Relaxed crystal structures

Zn2HfTiN4 (I-4), relaxed in r2SCAN:
{"group": "I-4", "cell": {"a": 4.643, "c": 9.404}, "sites": [["Zn", "2a", 0, 0, 0], ["Zn", "2c", 0, 0.5, 0.25], ["Ti", "2b", 0, 0, 0.5], ["Hf", "2d", 0, 0.5, 0.75], ["N", "8g", 0.2628, 0.2624, 0.1202]]}

Zn3WN4 (P-43m), relaxed in LDA:
{"group": "P-43m", "cell": {"a": 4.529}, "sites": [["W", "1a", 0, 0, 0], ["Zn", "3c", 0, 0.5, 0.5], ["N", "4e", 0.238, 0.238, 0.238]]}

Zn3WN4 (I-42m), relaxed in LDA:
{"group": "I-42m", "cell": {"a": 4.548, "c": 8.996}, "sites": [["W", "2a", 0, 0, 0], ["Zn", "2b", 0, 0, 0.5], ["Zn", "4d", 0, 0.5, 0.25], ["N", "8i", 0.2365, 0.2365, 0.1197]]}
